Relaxed point defects in W5S12Li2 (P2)

Each is one defect in a periodic cell, named by the atoms that it adds and removes. Nearby atoms may have rearranged, and its site needn't be the most stable one. Unless it was free, the lattice is the bulk crystal's, which may come from another functional.

One W vacancy (Li8S48W19, charge +2, atomic moments summing to 1.3 μB), relaxed in r2SCAN+rVV10:
75
Lattice="12.5586 0 0.19 6.2793 -11.127 0.095 6.1946 0 -11.8357" pbc="T T T"
W 15.625 -5.563 -11.69
W 15.595 -0.049 -11.688
S 7.727 -0.955 -10.317
S 15.558 -9.296 -10.152
S 12.441 -9.237 -10.235
S 10.879 -6.449 -10.191
S 9.336 -3.725 -10.211
S 12.45 -3.705 -10.173
S 10.891 -0.944 -10.196
S 18.732 -9.28 -10.083
S 21.903 -9.29 -10.054
S 14.018 -6.462 -10.146
S 17.166 -6.504 -10.108
S 20.299 -6.508 -10.065
S 15.571 -3.724 -10.118
S 18.733 -3.7 -10.103
S 17.157 -0.951 -10.15
S 14.003 -0.947 -10.145
S 11.259 -8.062 -7.137
S 7.559 -4.956 -7.113
S 13.862 -10.545 -7.005
S 13.843 -4.934 -7.02
S 11.241 -2.454 -7.045
S 17.506 -2.465 -6.974
S 20.126 -10.47 -6.907
S 17.506 -8.011 -6.915
W 6.235 -3.704 -5.886
Li 6.212 -0.924 -5.865
W 12.531 -9.275 -5.812
Li 9.375 -9.226 -5.819
Li 12.489 -6.487 -5.828
Li 9.379 -3.698 -5.835
W 12.521 -3.703 -5.771
Li 12.553 -0.924 -5.78
Li 15.654 -9.273 -5.731
Li 15.656 -3.699 -5.737
W 18.777 -9.274 -5.649
Li 18.816 -6.488 -5.635
S 11.189 -10.474 -4.551
S 7.524 -2.463 -4.612
S 17.447 -10.549 -4.46
S 7.484 -8.058 -4.509
S 13.802 -8.01 -4.547
S 11.188 -4.949 -4.546
S 13.815 -2.475 -4.489
S 17.468 -4.93 -4.446
S 4.738 -6.458 -1.506
S 3.189 -3.726 -1.536
S 6.306 -3.706 -1.474
S 1.6 -0.958 -1.502
S 4.751 -0.949 -1.503
S 7.864 -0.943 -1.453
S 9.409 -9.292 -1.403
S 12.583 -9.279 -1.375
S 6.306 -9.245 -1.403
S 7.876 -6.455 -1.449
S 11.016 -6.509 -1.393
S 14.152 -6.503 -1.352
S 9.422 -3.726 -1.43
S 12.583 -3.699 -1.357
S 15.756 -9.295 -1.305
S 11.029 -0.951 -1.325
W 1.634 -2.804 0.02
W 3.158 -0.052 0.041
W 4.724 -8.263 0.072
W 7.835 -8.272 0.117
W 6.28 -5.542 0.095
W 4.715 -2.784 0.07
W 7.847 -2.782 0.119
W 12.56 -11.12 0.188
W 10.982 -8.357 0.167
W 14.138 -8.353 0.211
W 12.562 -5.563 0.188
W 15.691 -5.561 0.233
W 10.937 -2.803 0.166

One W vacancy (Li8S48W19, charge -4), loosely relaxed in r2SCAN+rVV10:
75
Lattice="12.5586 0 0.19 6.2793 -11.127 0.095 6.1946 0 -11.8357" pbc="T T T"
W 9.374 -5.626 -11.77
W 7.8 -2.825 -11.797
W 6.242 -0.051 -11.788
W 10.945 -8.398 -11.744
W 14.078 -8.417 -11.676
W 15.653 -5.616 -11.669
W 10.943 -2.836 -11.742
W 14.082 -2.835 -11.684
W 12.507 -0.053 -11.686
W 9.36 -0.05 -11.742
W 17.213 -8.41 -11.644
W 20.353 -8.4 -11.58
W 18.789 -5.619 -11.633
W 17.217 -2.835 -11.646
W 15.651 -0.044 -11.647
S 10.931 -6.549 -10.194
S 9.35 -3.772 -10.209
S 12.488 -3.786 -10.166
S 7.778 -0.981 -10.189
S 10.906 -0.996 -10.16
S 12.489 -9.334 -10.12
S 15.62 -9.337 -10.078
S 14.05 -6.552 -10.138
S 17.194 -6.55 -10.091
S 15.628 -3.771 -10.104
S 18.76 -3.766 -10.07
S 14.06 -0.992 -10.107
S 17.201 -0.989 -10.075
S 18.757 -9.329 -10.035
S 21.913 -9.321 -9.992
S 20.331 -6.538 -10.036
S 14.058 -10.415 -7.653
S 7.597 -4.096 -7.172
S 9.704 -6.998 -7.148
S 11.45 -2.795 -7.064
S 17.611 -7.829 -6.915
S 14.076 -5.285 -6.774
S 17.14 -2.122 -6.771
S 20.098 -10.446 -6.746
Li 7.449 -6.481 -6.55
Li 9.886 -4.774 -6.55
Li 6.188 -0.048 -6.225
Li 11.727 -7.349 -5.958
Li 14.898 -9.19 -5.933
Li 9.368 -8.852 -5.783
W 6.113 -3.201 -5.796
W 12.71 -3.967 -5.682
Li 12.463 -1 -5.724
W 18.693 -9.185 -5.593
Li 15.738 -3.795 -5.642
S 11.424 -9.64 -4.604
S 17.296 -10.488 -4.502
S 7.107 -1.789 -4.494
S 13.149 -8.435 -4.416
S 7.328 -7.966 -4.419
S 11.382 -5.149 -4.436
S 17.659 -4.762 -4.442
S 13.901 -2.578 -4.449
S 4.767 -6.558 -1.485
S 3.199 -3.768 -1.493
S 1.631 -0.974 -1.506
S 4.77 -0.974 -1.454
S 6.34 -9.346 -1.43
S 9.471 -9.341 -1.391
S 7.92 -6.559 -1.411
S 11.044 -6.566 -1.368
S 6.346 -3.757 -1.449
S 9.473 -3.763 -1.397
S 7.912 -0.974 -1.382
S 11.049 -0.978 -1.354
S 12.617 -9.348 -1.325
S 15.745 -9.331 -1.289
S 14.186 -6.565 -1.329
S 12.616 -3.764 -1.348
W 6.314 -5.62 0.096

One W vacancy (Li8S48W19, charge +1, atomic moments summing to 0.6 μB), relaxed in r2SCAN+rVV10:
75
Lattice="12.5586 0 0.19 6.2793 -11.127 0.095 6.1946 0 -11.8357" pbc="T T T"
W 10.956 -8.288 -11.743
W 15.625 -0.063 -11.685
W 20.342 -8.367 -11.619
S 7.711 -0.962 -10.316
S 15.542 -9.306 -10.165
S 12.444 -9.165 -10.16
S 14.025 -6.467 -10.162
S 10.878 -6.445 -10.197
S 9.331 -3.724 -10.212
S 12.45 -3.703 -10.173
S 14.008 -0.952 -10.151
S 10.883 -0.945 -10.202
S 18.729 -9.29 -10.088
S 17.162 -6.516 -10.113
S 20.303 -6.52 -10.063
S 15.572 -3.731 -10.124
S 18.732 -3.714 -10.108
S 17.166 -0.979 -10.139
S 21.917 -9.307 -10.049
S 11.233 -8.03 -7.065
S 7.561 -4.94 -7.117
S 13.837 -10.502 -7.016
S 13.841 -4.932 -7.016
S 17.505 -2.461 -6.969
S 11.238 -2.447 -7.043
S 20.126 -10.487 -6.923
S 17.501 -8.011 -6.946
W 6.237 -3.695 -5.883
Li 6.222 -0.912 -5.877
Li 9.375 -9.256 -5.818
W 12.517 -9.26 -5.78
Li 12.508 -6.479 -5.791
Li 9.379 -3.692 -5.832
W 12.521 -3.695 -5.771
Li 12.543 -0.912 -5.771
Li 15.653 -9.265 -5.733
W 18.79 -9.26 -5.681
Li 18.802 -6.479 -5.67
Li 15.657 -3.698 -5.734
S 7.509 -8.031 -4.577
S 7.526 -2.452 -4.613
S 11.188 -10.492 -4.536
S 17.469 -10.508 -4.452
S 13.808 -8.012 -4.515
S 11.189 -4.935 -4.54
S 13.815 -2.467 -4.492
S 17.472 -4.928 -4.447
S 6.31 -9.177 -1.474
S 4.735 -6.467 -1.486
S 3.188 -3.733 -1.533
S 6.304 -3.705 -1.475
S 1.58 -0.978 -1.509
S 4.742 -0.952 -1.5
S 9.398 -9.305 -1.405
S 12.588 -9.289 -1.37
S 7.879 -6.451 -1.444
S 11.016 -6.522 -1.395
S 9.422 -3.729 -1.429
S 12.582 -3.717 -1.357
S 11.028 -0.973 -1.351
S 7.87 -0.943 -1.446
S 15.777 -9.309 -1.288
S 14.16 -6.518 -1.345
W 1.628 -2.809 0.015
W 3.134 -0.059 0.039
W 7.8 -8.293 0.103
W 9.432 -5.564 0.141
W 6.281 -5.535 0.095
W 4.712 -2.787 0.069
W 7.845 -2.786 0.117
W 6.278 -0.003 0.093
W 10.976 -8.368 0.163
W 12.563 -5.578 0.188
W 15.69 -5.56 0.238
W 10.94 -2.803 0.165

One S vacancy (Li8S47W20, charge +2), relaxed in r2SCAN+rVV10:
75
Lattice="12.5586 0 0.19 6.2793 -11.127 0.095 6.1946 0 -11.8357" pbc="T T T"
S 10.916 -6.548 -10.259
S 9.353 -3.776 -10.259
S 12.485 -3.774 -10.258
S 7.782 -0.99 -10.275
S 12.476 -9.321 -10.22
S 15.64 -9.318 -10.167
S 18.781 -9.332 -10.162
S 17.2 -6.554 -10.159
S 14.059 -6.548 -10.202
S 15.624 -3.776 -10.19
S 10.933 -0.987 -10.238
S 14.056 -1.004 -10.233
S 17.18 -0.992 -10.156
S 21.903 -9.327 -10.102
S 20.339 -6.562 -10.117
S 18.765 -3.784 -10.125
S 20.561 -10.612 -7.382
S 13.639 -10.25 -7.168
S 13.4 -3.799 -7.225
S 17.636 -8.656 -7.129
S 17.546 -2.633 -7.095
S 10.94 -7.813 -7.04
S 7.404 -5.371 -6.941
Li 15.323 -8.814 -6.206
W 18.932 -10.084 -6.116
Li 12.332 -5.936 -6.095
Li 15.607 -3.619 -5.957
Li 6.227 -0.908 -5.953
W 12.385 -8.989 -5.872
W 6.061 -3.959 -5.905
Li 9.385 -9.371 -5.812
Li 9.017 -4.111 -5.596
S 11.392 -0.825 -5.634
Li 18.569 -6.984 -5.444
W 12.601 -2.837 -5.45
S 13.724 -7.593 -4.811
S 17.133 -5.12 -4.584
S 7.31 -2.703 -4.599
S 11.265 -10.319 -4.532
S 11.254 -4.246 -4.479
S 19.779 -9.087 -4.351
S 14.249 -2.496 -4.125
Li 12.694 -0.197 -3.19
S 6.336 -9.336 -1.475
S 9.481 -9.336 -1.455
S 4.767 -6.554 -1.538
S 7.912 -6.56 -1.493
S 3.196 -3.767 -1.547
S 6.326 -3.777 -1.516
S 9.483 -3.778 -1.471
S 1.648 -0.979 -1.529
S 4.763 -0.987 -1.529
S 7.908 -0.989 -1.503
S 12.623 -9.332 -1.431
S 15.762 -9.332 -1.39
S 11.056 -6.554 -1.45
S 14.194 -6.544 -1.401
S 12.634 -3.776 -1.399
S 11.051 -0.998 -1.433
W 6.316 -5.627 0.039
W 4.741 -2.834 0.026
W 6.319 -0.056 0.035
W 3.191 -0.043 0.028
W 7.894 -8.4 0.084
W 11.033 -8.398 0.11
W 14.173 -8.398 0.145
W 9.46 -5.625 0.088
W 12.601 -5.625 0.142
W 7.887 -2.845 0.05
W 11.031 -2.849 0.121
W 9.451 -0.05 0.084
W 17.296 -8.396 0.212
W 15.736 -5.617 0.19
W 14.168 -2.846 0.191
W 12.593 -0.055 0.18

One S vacancy (Li8S47W20, charge +1, atomic moments summing to 0.8 μB), relaxed in r2SCAN+rVV10:
75
Lattice="12.5586 0 0.19 6.2793 -11.127 0.095 6.1946 0 -11.8357" pbc="T T T"
S 10.912 -6.541 -10.258
S 9.349 -3.768 -10.263
S 12.479 -3.765 -10.258
S 7.78 -0.984 -10.275
S 12.471 -9.312 -10.215
S 15.634 -9.312 -10.167
S 18.775 -9.327 -10.159
S 14.055 -6.54 -10.203
S 17.195 -6.547 -10.16
S 15.62 -3.767 -10.194
S 10.93 -0.981 -10.242
S 14.052 -1 -10.236
S 17.175 -0.987 -10.156
S 21.898 -9.324 -10.1
S 20.334 -6.555 -10.118
S 18.76 -3.775 -10.129
S 20.624 -10.669 -7.33
S 13.466 -3.917 -7.2
S 13.616 -10.268 -7.149
S 17.556 -8.691 -7.077
S 17.518 -2.65 -7.084
S 10.942 -7.804 -7.022
S 7.448 -5.322 -6.962
W 18.949 -10.103 -6.117
Li 15.33 -8.873 -6.146
Li 12.361 -5.918 -6.089
W 12.369 -8.996 -5.854
W 6.062 -3.969 -5.91
Li 15.566 -3.648 -5.912
Li 6.168 -0.92 -5.94
Li 9.344 -9.362 -5.812
Li 9.026 -4.062 -5.568
S 11.469 -0.869 -5.632
Li 18.639 -7.044 -5.508
W 12.603 -2.89 -5.457
S 13.715 -7.623 -4.779
S 17.168 -5.177 -4.6
S 7.275 -2.695 -4.584
S 11.237 -10.316 -4.517
S 11.229 -4.299 -4.491
S 19.823 -9.019 -4.367
S 14.295 -2.406 -4.187
Li 12.785 -0.156 -3.34
S 3.191 -3.761 -1.552
S 6.329 -9.335 -1.474
S 9.473 -9.329 -1.455
S 7.907 -6.555 -1.493
S 4.763 -6.549 -1.536
S 11.051 -6.548 -1.45
S 6.321 -3.773 -1.519
S 9.479 -3.77 -1.474
S 1.637 -0.967 -1.529
S 4.758 -0.98 -1.531
S 7.906 -0.982 -1.507
S 12.618 -9.325 -1.431
S 15.759 -9.325 -1.388
S 14.19 -6.538 -1.4
S 12.63 -3.766 -1.403
S 11.057 -0.984 -1.439
W 6.312 -5.618 0.04
W 4.737 -2.829 0.021
W 7.882 -2.838 0.047
W 0.03 -0.047 -0.007
W 3.185 -0.036 0.027
W 6.316 -0.05 0.033
W 7.886 -8.395 0.083
W 11.028 -8.392 0.111
W 14.167 -8.393 0.147
W 9.456 -5.617 0.086
W 12.595 -5.616 0.14
W 11.027 -2.84 0.116
W 9.449 -0.045 0.082
W 17.292 -8.391 0.214
W 15.732 -5.61 0.19
W 14.164 -2.837 0.187

One S vacancy (Li8S47W20, charge -1, atomic moments summing to 0.9 μB), relaxed in r2SCAN+rVV10:
75
Lattice="12.5586 0 0.19 6.2793 -11.127 0.095 6.1946 0 -11.8357" pbc="T T T"
W 9.346 -5.579 -11.767
W 10.899 -2.784 -11.755
W 15.6 -5.576 -11.673
W 14.045 -2.784 -11.71
W 17.184 -2.787 -11.66
W 18.751 -11.126 -11.63
W 17.162 -8.353 -11.645
W 20.342 -8.355 -11.596
W 18.752 -5.577 -11.613
W 20.319 -2.787 -11.617
S 7.692 -0.889 -10.278
S 15.474 -9.271 -10.153
S 10.934 -6.542 -10.207
S 13.962 -6.547 -10.159
S 9.313 -3.714 -10.214
S 12.448 -3.725 -10.186
S 10.855 -0.921 -10.209
S 14.037 -0.929 -10.162
S 18.726 -9.289 -10.066
S 17.142 -6.507 -10.086
S 15.585 -3.714 -10.119
S 18.729 -3.714 -10.074
S 17.202 -0.882 -10.127
S 21.981 -9.279 -10.049
S 20.313 -6.515 -10.038
S 11.223 -8.022 -7.063
S 7.559 -4.928 -7.109
S 11.234 -2.454 -7.054
S 13.848 -10.504 -7.013
S 17.495 -8.017 -6.961
S 13.842 -4.933 -7.017
S 17.515 -2.445 -6.952
S 20.123 -10.488 -6.939
W 6.237 -3.691 -5.869
Li 6.247 -0.91 -5.858
Li 9.378 -9.255 -5.835
W 12.516 -9.259 -5.792
Li 12.507 -6.477 -5.786
Li 9.38 -3.691 -5.829
W 12.518 -3.695 -5.779
Li 12.531 -0.911 -5.786
Li 15.652 -9.26 -5.728
W 18.794 -9.256 -5.699
Li 18.786 -6.475 -5.689
Li 15.654 -3.69 -5.739
S 7.523 -8.02 -4.614
S 7.529 -2.462 -4.59
S 11.192 -10.489 -4.545
S 17.476 -10.497 -4.459
S 13.797 -8.019 -4.511
S 11.188 -4.931 -4.544
S 13.81 -2.459 -4.507
S 17.464 -4.928 -4.448
S 1.599 -0.957 -1.564
S 6.306 -9.305 -1.542
S 4.724 -6.523 -1.493
S 7.883 -6.503 -1.455
S 3.159 -3.73 -1.495
S 6.299 -3.708 -1.46
S 4.727 -0.931 -1.472
S 9.415 -9.261 -1.413
S 11.01 -6.512 -1.355
S 9.441 -3.729 -1.401
S 11.005 -0.968 -1.422
S 7.874 -0.926 -1.426
S 12.581 -9.272 -1.338
S 15.75 -9.261 -1.312
S 14.154 -6.508 -1.308
S 12.58 -3.739 -1.345
W 4.822 -8.354 0.044
W 9.385 -11.121 0.133
W 7.745 -8.332 0.072
W 6.28 -5.573 0.081
W 15.729 -11.124 0.23
W 18.83 -11.124 0.196

One interstitial W atom (Li8S48W21, charge +2, atomic moments summing to 1.7 μB), relaxed in r2SCAN+rVV10:
77
Lattice="12.5586 0 0.19 6.2793 -11.127 0.095 6.1946 0 -11.8357" pbc="T T T"
W 10.905 -8.272 -11.753
W 9.335 -5.486 -11.777
W 7.768 -2.703 -11.783
W 12.465 -11.047 -11.715
W 14.035 -8.269 -11.711
W 12.468 -5.499 -11.726
W 15.605 -5.496 -11.665
W 10.908 -2.712 -11.735
W 14.017 -2.732 -11.683
W 21.881 -11.036 -11.561
W 17.167 -8.281 -11.648
W 18.753 -5.502 -11.628
W 17.166 -2.718 -11.613
S 12.446 -9.199 -10.165
S 10.874 -6.425 -10.194
S 12.433 -3.669 -10.158
S 9.311 -3.642 -10.205
S 7.733 -0.849 -10.24
S 10.836 -0.822 -10.198
S 15.562 -9.198 -10.128
S 18.77 -9.191 -10.086
S 14.007 -6.437 -10.146
S 17.159 -6.43 -10.082
S 20.307 -6.437 -10.068
S 15.572 -3.656 -10.092
S 18.734 -3.651 -10.064
S 14 -0.868 -10.126
S 17.153 -0.85 -10.072
S 21.88 -9.189 -10.016
W 18.713 -10.974 -8.297
S 11.698 -1.943 -7.397
S 17.242 -9.365 -7.28
S 7.556 -4.948 -7.326
S 13.635 -4.977 -7.113
S 11.376 -7.87 -6.988
S 17.439 -2.562 -7.038
S 13.728 -10.665 -6.854
S 20.564 -10.938 -6.85
Li 18.471 -6.839 -6.712
Li 15.665 -3.998 -6.099
Li 9.453 -9.082 -5.989
W 6.096 -3.944 -6.035
W 12.697 -3.353 -5.99
W 18.914 -9.798 -5.781
Li 9.108 -3.744 -5.823
W 12.521 -9.239 -5.704
Li 5.957 -1.028 -5.674
Li 15.595 -9.799 -5.39
Li 12.425 -6.289 -5.388
S 7.333 -7.963 -5.26
S 17.296 -5.446 -4.982
S 14.249 -2.349 -4.855
S 11.192 -4.163 -4.566
S 11.058 -10.34 -4.482
S 7.229 -2.797 -4.537
S 13.891 -8.075 -4.44
S 17.877 -10.833 -4.164
Li 12.255 -1.973 -3.376
S 6.299 -9.205 -1.454
S 4.729 -6.424 -1.481
S 3.164 -3.631 -1.492
S 1.572 -0.86 -1.525
S 4.724 -0.862 -1.471
S 9.436 -9.186 -1.421
S 12.578 -9.204 -1.355
S 7.87 -6.418 -1.433
S 11.004 -6.43 -1.368
S 6.287 -3.648 -1.439
S 9.428 -3.645 -1.376
S 7.867 -0.871 -1.41
S 15.731 -9.219 -1.322
S 14.155 -6.416 -1.338
S 12.576 -3.635 -1.326
S 10.987 -0.879 -1.324
W 9.397 -11.024 0.137
W 12.55 -11.053 0.179
W 14.159 -8.275 0.207

One interstitial W atom (Li8S48W21, charge +4), loosely relaxed in r2SCAN+rVV10:
77
Lattice="12.5586 0 0.19 6.2793 -11.127 0.095 6.1946 0 -11.8357" pbc="T T T"
W 6.236 -0.054 -11.805
W 9.373 -0.042 -11.755
W 10.93 -8.398 -11.748
W 14.087 -8.399 -11.694
W 12.508 -5.634 -11.736
S 9.334 -3.77 -10.261
S 12.481 -9.33 -10.165
S 10.894 -6.541 -10.217
S 15.645 -3.783 -10.182
S 12.413 -3.713 -10.206
S 7.777 -1.005 -10.241
S 10.987 -1.026 -10.211
S 14.052 -1.022 -10.22
S 15.644 -9.316 -10.12
S 18.776 -9.33 -10.128
S 14.065 -6.543 -10.147
S 17.204 -6.546 -10.138
S 20.336 -6.55 -10.093
S 18.766 -3.777 -10.108
S 17.203 -1.005 -10.111
S 21.896 -9.323 -10.037
W 12.575 -1.972 -8.358
S 19.535 -11.036 -7.396
S 14.013 -3.531 -7.444
S 11.059 -8.077 -7.276
S 13.763 -10.441 -7.109
S 17.551 -8.034 -6.987
S 7.416 -5.169 -6.994
S 10.739 -2.099 -7.03
Li 12.612 -6.264 -6.815
S 17.473 -2.456 -6.749
Li 15.453 -9.019 -6.061
W 18.435 -9.677 -5.897
W 12.499 -9.078 -5.947
Li 9.551 -9.26 -5.81
W 6.199 -3.803 -5.768
W 12.43 -3.113 -5.837
Li 9.199 -4.052 -5.73
Li 6.344 -0.866 -5.703
Li 18.845 -6.726 -5.281
S 11.543 -4.938 -5.057
Li 15.802 -3.27 -5.077
S 13.796 -7.555 -5.034
S 16.887 -10.675 -4.769
S 11.342 -10.225 -4.471
S 19.932 -8.933 -4.47
S 7.589 -2.612 -4.547
S 17.445 -4.982 -4.268
S 13.501 -2.03 -4.301
Li 18.848 -11.015 -3.137
S 3.175 -3.77 -1.559
S 4.781 -6.565 -1.486
S 6.334 -3.792 -1.479
S 9.486 -3.781 -1.457
S 1.653 -0.957 -1.503
S 4.755 -0.964 -1.505
S 7.936 -0.986 -1.462
S 6.336 -9.321 -1.426
S 9.468 -9.342 -1.405
S 12.628 -9.318 -1.403
S 7.895 -6.565 -1.444
S 11.048 -6.558 -1.422
S 14.192 -6.555 -1.38
S 12.62 -3.775 -1.398
S 11.058 -0.979 -1.391
S 15.772 -9.334 -1.334
W 4.716 -2.835 0.008
W 6.328 -0.04 0.046
W 11.03 -8.4 0.144
W 9.454 -5.627 0.116
W 7.902 -2.859 0.077
W 11.036 -2.843 0.138
W 9.479 -0.04 0.141
W 14.173 -8.398 0.187
W 12.599 -5.621 0.16
W 15.731 -5.614 0.206
W 14.159 -2.837 0.194

One interstitial W atom (Li8S48W21, charge -2), loosely relaxed in r2SCAN+rVV10:
77
Lattice="12.5586 0 0.19 6.2793 -11.127 0.095 6.1946 0 -11.8357" pbc="T T T"
W 15.567 -11.101 -11.689
W 17.117 -8.374 -11.651
W 10.902 -2.787 -11.747
W 14.004 -2.812 -11.713
W 21.863 -11.115 -11.585
W 20.31 -8.372 -11.607
W 23.425 -8.356 -11.571
W 21.857 -5.574 -11.593
W 20.287 -2.793 -11.618
W 12.406 -0.032 -11.645
W 18.706 -0.007 -11.64
S 7.689 -0.942 -10.257
S 12.407 -9.281 -10.18
S 10.846 -6.506 -10.206
S 13.983 -6.513 -10.171
S 9.282 -3.724 -10.222
S 12.429 -3.749 -10.166
S 15.536 -9.282 -10.108
S 17.109 -6.497 -10.125
S 20.261 -6.508 -10.06
S 15.565 -3.742 -10.14
S 18.695 -3.736 -10.097
S 17.13 -0.951 -10.106
S 10.745 -0.927 -10.09
S 18.676 -9.256 -9.993
S 21.849 -9.282 -10.02
S 14.065 -0.987 -10.043
W 12.385 -0.078 -8.631
S 12.215 -1.954 -7.295
S 13.564 -10.403 -7.09
S 20.404 -10.416 -7.081
S 17.22 -7.891 -6.977
S 17.599 -2.76 -7.004
S 11.107 -7.76 -6.948
S 14.052 -4.925 -6.949
S 7.717 -5.217 -6.839
W 18.32 -9.687 -6.285
Li 15.419 -9.188 -5.851
Li 9.225 -8.988 -5.882
Li 6.055 -0.958 -5.936
W 12.316 -9.169 -5.772
W 6.322 -3.875 -5.8
Li 9.336 -3.629 -5.788
W 12.931 -3.361 -5.825
Li 15.848 -3.931 -5.677
Li 12.5 -6.228 -5.617
Li 18.781 -6.887 -5.37
S 16.994 -10.902 -5.021
Li 13.682 -0.203 -4.793
S 11.263 -4.381 -4.706
S 10.957 -10.458 -4.628
S 7.516 -2.444 -4.631
S 19.728 -8.829 -4.501
S 13.658 -8.052 -4.437
S 14.384 -2.45 -4.411
S 17.557 -5.035 -4.302
S 6.253 -9.297 -1.461
S 4.688 -6.516 -1.482
S 7.83 -6.516 -1.458
S 3.141 -3.716 -1.492
S 6.264 -3.728 -1.461
S 1.553 -0.939 -1.523
S 9.404 -9.28 -1.428
S 10.982 -6.526 -1.398
S 9.402 -3.722 -1.428
S 12.555 -3.728 -1.373
S 4.709 -0.93 -1.444
S 7.797 -0.921 -1.383
S 10.967 -0.943 -1.397
S 12.544 -9.337 -1.302
S 15.683 -9.289 -1.324
S 14.12 -6.517 -1.334
W 7.807 -8.361 0.114
W 6.241 -5.582 0.089
W 9.38 -5.578 0.124
W 12.522 -5.581 0.185
W 10.952 -2.798 0.161

One interstitial W atom (Li8S48W21, charge -4), loosely relaxed in r2SCAN+rVV10:
77
Lattice="12.5586 0 0.19 6.2793 -11.127 0.095 6.1946 0 -11.8357" pbc="T T T"
W 15.585 -5.67 -11.674
W 10.916 -2.916 -11.661
W 15.64 -0.092 -11.689
W 20.32 -8.453 -11.584
W 17.169 -8.432 -11.649
W 18.748 -5.656 -11.624
W 21.897 -5.669 -11.59
W 17.189 -2.854 -11.644
W 20.312 -2.883 -11.607
W 12.513 -0.1 -11.589
W 13.919 -2.83 -11.548
S 7.743 -1.015 -10.266
S 12.452 -9.381 -10.212
S 10.89 -6.626 -10.229
S 13.996 -6.635 -10.168
S 9.274 -3.831 -10.181
S 15.569 -9.373 -10.133
S 17.144 -6.577 -10.096
S 15.589 -3.807 -10.091
S 18.721 -3.81 -10.069
S 17.195 -1.003 -10.107
S 21.903 -9.366 -10.025
S 18.711 -9.331 -10.013
S 20.302 -6.596 -10.045
S 12.349 -3.968 -9.959
S 10.805 -0.997 -10.038
S 14.116 -0.862 -9.812
W 12.534 -2.106 -8.691
S 14.268 -5.032 -7.166
S 7.503 -4.882 -7.175
S 11.151 -7.861 -6.991
S 17.594 -2.279 -6.97
S 10.953 -1.824 -6.983
S 19.916 -10.442 -6.864
S 13.78 -10.349 -6.922
S 17.364 -7.866 -6.873
W 12.891 -3.345 -6.517
Li 9.378 -3.494 -6.23
Li 9.238 -9.223 -5.864
Li 12.693 -6.215 -5.914
Li 15.796 -3.705 -5.894
W 6.292 -3.563 -5.901
W 12.424 -9.096 -5.711
Li 6.219 -0.769 -5.733
Li 15.562 -9.101 -5.619
W 18.676 -9.137 -5.625
Li 18.757 -6.358 -5.64
S 11.262 -4.557 -5.366
Li 12.367 -0.802 -5.444
S 14.163 -2.213 -5.038
S 7.656 -2.359 -4.673
S 7.539 -7.914 -4.63
S 11.084 -10.352 -4.487
S 13.713 -7.843 -4.44
S 17.509 -4.745 -4.422
S 17.339 -10.286 -4.28
S 1.611 -1.048 -1.551
S 6.309 -9.384 -1.495
S 4.718 -6.609 -1.522
S 7.892 -6.597 -1.465
S 3.193 -3.797 -1.466
S 9.462 -9.369 -1.429
S 11.001 -6.579 -1.375
S 6.311 -3.793 -1.384
S 12.564 -3.812 -1.359
S 4.795 -1.05 -1.389
S 11.007 -1.048 -1.394
S 12.579 -9.431 -1.293
S 15.694 -9.391 -1.319
S 14.145 -6.605 -1.313
S 9.353 -3.754 -1.314
S 7.849 -1.059 -1.319
W 6.28 -5.711 0.039
W 3.136 -0.073 0.02
W 7.851 -8.451 0.092
W 17.265 -8.453 0.235
W 12.569 -0.099 0.164

One interstitial W atom (Li8S48W21, charge +3, atomic moments summing to 0.9 μB), relaxed in r2SCAN+rVV10:
77
Lattice="12.5586 0 0.19 6.2793 -11.127 0.095 6.1946 0 -11.8357" pbc="T T T"
W 9.321 -5.518 -11.771
W 7.753 -2.734 -11.78
W 12.45 -11.075 -11.713
W 15.571 -11.053 -11.69
W 10.891 -8.301 -11.749
W 14.018 -8.297 -11.701
W 12.452 -5.53 -11.723
W 15.589 -5.528 -11.658
W 14.002 -2.767 -11.686
W 10.895 -2.748 -11.739
W 21.87 -11.064 -11.562
W 17.149 -8.311 -11.636
W 18.738 -5.534 -11.621
W 17.152 -2.748 -11.618
S 12.429 -9.231 -10.159
S 10.86 -6.455 -10.19
S 9.297 -3.673 -10.206
S 12.42 -3.701 -10.158
S 7.712 -0.881 -10.234
S 10.823 -0.864 -10.207
S 15.54 -9.229 -10.121
S 18.755 -9.216 -10.076
S 13.99 -6.463 -10.137
S 17.144 -6.457 -10.07
S 20.293 -6.468 -10.059
S 15.561 -3.684 -10.094
S 18.716 -3.679 -10.064
S 13.996 -0.907 -10.128
S 17.139 -0.882 -10.077
S 21.871 -9.222 -10.011
W 18.683 -11.022 -8.332
S 7.621 -4.845 -7.358
S 11.651 -1.918 -7.39
S 17.185 -9.454 -7.339
S 13.73 -4.928 -7.091
S 11.407 -7.82 -6.978
S 17.517 -2.447 -7.019
S 20.496 -10.921 -6.927
Li 18.492 -6.684 -6.877
S 13.75 -10.629 -6.81
Li 15.752 -3.875 -6.107
W 6.161 -3.866 -6.046
W 12.754 -3.322 -6.003
Li 9.497 -8.969 -5.909
W 18.872 -9.743 -5.84
Li 9.153 -3.692 -5.825
W 12.533 -9.196 -5.683
Li 6.007 -0.977 -5.58
Li 12.479 -6.263 -5.382
Li 15.571 -9.759 -5.281
S 19.846 -7.886 -5.215
S 17.348 -5.385 -5.045
S 14.27 -2.263 -4.874
S 11.273 -4.134 -4.575
S 11.052 -10.285 -4.467
S 7.293 -2.774 -4.507
S 13.894 -8.036 -4.402
S 17.932 -10.75 -4.16
Li 12.28 -1.946 -3.353
S 4.714 -6.454 -1.479
S 3.148 -3.666 -1.491
S 1.558 -0.891 -1.521
S 4.706 -0.89 -1.467
S 6.287 -9.231 -1.447
S 9.42 -9.217 -1.411
S 7.856 -6.451 -1.427
S 10.989 -6.464 -1.36
S 6.273 -3.682 -1.444
S 9.414 -3.681 -1.377
S 7.85 -0.9 -1.407
S 12.561 -9.235 -1.344
S 15.717 -9.248 -1.319
S 14.14 -6.451 -1.328
S 12.564 -3.671 -1.324
S 10.974 -0.907 -1.33
W 12.536 -11.087 0.19
W 14.146 -8.311 0.214
